Relaxed structures: Fm-3m Pb(110) on Pnnm CaCl2(010)

3 cells of Pb(110) on 2 of CaCl2(010), with [1-1-2] along [100]; the film is strained by +2.1% and −3.6% in the plane and +1.3% along its normal. The learned potential PET-MAD placed the film on the substrate, for up to three pairs of terminations. DFT then relaxed up to 6 Å on each side of the interface, with the rest of the substrate held and the rest of the film rigid, and the same atoms of each slab alone.

The interface (12 Ca, 24 Cl and 21 Pb atoms), relaxed in r2SCAN+rVV10:
57
Lattice="0 6.2035 0 -8.2848 0 0 0 0 44.8" pbc="T T F"
Cl -8.28 4.192 6.712
Cl -4.138 4.192 6.712
Ca -6.211 3.147 7.998
Ca -2.068 3.147 7.998
Cl -8.281 1.544 8.954
Cl -4.138 1.544 8.954
Cl -6.212 4.706 10.201
Cl -2.07 4.706 10.201
Ca -4.142 0 11.192
Ca 0 0 11.192
Cl -6.214 1.423 12.265
Cl -2.071 1.423 12.265
Cl -4.142 4.525 13.339
Cl 0 4.525 13.339
Ca -6.214 3.102 14.42
Ca -2.071 3.102 14.42
Cl -4.142 1.679 15.501
Cl 0 1.679 15.501
Cl -6.214 4.78 16.575
Cl -2.071 4.78 16.575
Ca -4.142 0 17.655
Ca 0 0 17.655
Cl -6.214 1.423 18.736
Cl -2.071 1.423 18.736
Cl -4.142 4.525 19.811
Cl 0 4.525 19.811
Ca -6.222 3.103 20.872
Ca -2.058 3.082 20.895
Cl -4.16 1.574 21.785
Cl -8.258 1.573 21.856
Cl -2.045 4.648 23.143
Cl -6.217 4.603 23.162
Ca -4.143 0.025 23.957
Ca -8.261 0.033 24.097
Cl -2.095 1.485 24.874
Cl -6.154 1.292 25.148
Pb -7.922 5.135 27.75
Pb -5.088 3.136 27.832
Pb -2.373 1.024 27.959
Pb -7.865 2.08 29.279
Pb -5.165 6.174 29.314
Pb -2.347 4.14 29.369
Pb -5.13 3.115 31.101
Pb -7.895 5.174 31.055
Pb -2.38 1.019 31.222
Pb -7.891 2.061 32.949
Pb -2.367 4.129 32.949
Pb -5.129 6.197 32.949
Pb -2.365 1.024 34.696
Pb -5.126 3.091 34.696
Pb -7.888 5.159 34.696
Pb -7.892 2.059 36.535
Pb -2.369 4.127 36.535
Pb -5.131 6.195 36.535
Pb -2.361 1.016 38.046
Pb -5.122 3.084 38.046
Pb -7.884 5.152 38.046

The slab of Pnnm CaCl2(010) alone (12 Ca and 24 Cl atoms), relaxed in r2SCAN+rVV10:
36
Lattice="0 6.2035 0 -8.2848 0 0 0 0 32" pbc="T T F"
Cl -8.28 4.192 6.67
Cl -4.138 4.192 6.67
Ca -6.211 3.147 7.955
Ca -2.068 3.147 7.955
Cl -8.281 1.544 8.911
Cl -4.138 1.544 8.911
Cl -6.212 4.706 10.159
Cl -2.07 4.706 10.159
Ca -4.142 0 11.149
Ca 0 0 11.149
Cl -6.214 1.423 12.222
Cl -2.071 1.423 12.222
Cl -4.142 4.525 13.297
Cl 0 4.525 13.297
Ca -6.214 3.102 14.377
Ca -2.071 3.102 14.377
Cl -4.142 1.679 15.458
Cl 0 1.679 15.458
Cl -6.214 4.78 16.532
Cl -2.071 4.78 16.532
Ca -4.142 0 17.613
Ca 0 0 17.613
Cl -6.214 1.423 18.694
Cl -2.071 1.423 18.694
Cl -4.142 4.525 19.768
Cl 0 4.525 19.768
Ca -6.214 3.101 20.845
Ca -2.072 3.101 20.845
Cl -4.142 1.6 21.832
Cl 0.001 1.6 21.832
Cl -6.209 4.649 23.076
Cl -2.067 4.649 23.076
Ca -8.282 0.046 24.039
Ca -4.139 0.046 24.039
Cl -6.21 1.076 25.33
Cl -2.067 1.076 25.33

The strained slab of Fm-3m Pb(110) alone (21 Pb atoms), relaxed in r2SCAN+rVV10:
21
Lattice="0 6.2035 0 -8.2848 0 0 0 0 24" pbc="T T F"
Pb -2.348 1.02 6.941
Pb -5.109 3.087 6.941
Pb -7.871 5.155 6.941
Pb -7.867 2.053 8.421
Pb -2.344 4.12 8.421
Pb -5.105 6.188 8.421
Pb -2.345 1.019 10.199
Pb -5.106 3.087 10.199
Pb -7.868 5.154 10.199
Pb -7.872 2.058 12.019
Pb -2.348 4.126 12.019
Pb -5.11 6.194 12.019
Pb -2.346 1.02 13.767
Pb -5.107 3.088 13.767
Pb -7.869 5.156 13.767
Pb -7.873 2.056 15.606
Pb -2.35 4.124 15.606
Pb -5.112 6.192 15.606
Pb -2.342 1.013 17.117
Pb -5.103 3.081 17.117
Pb -7.865 5.149 17.117
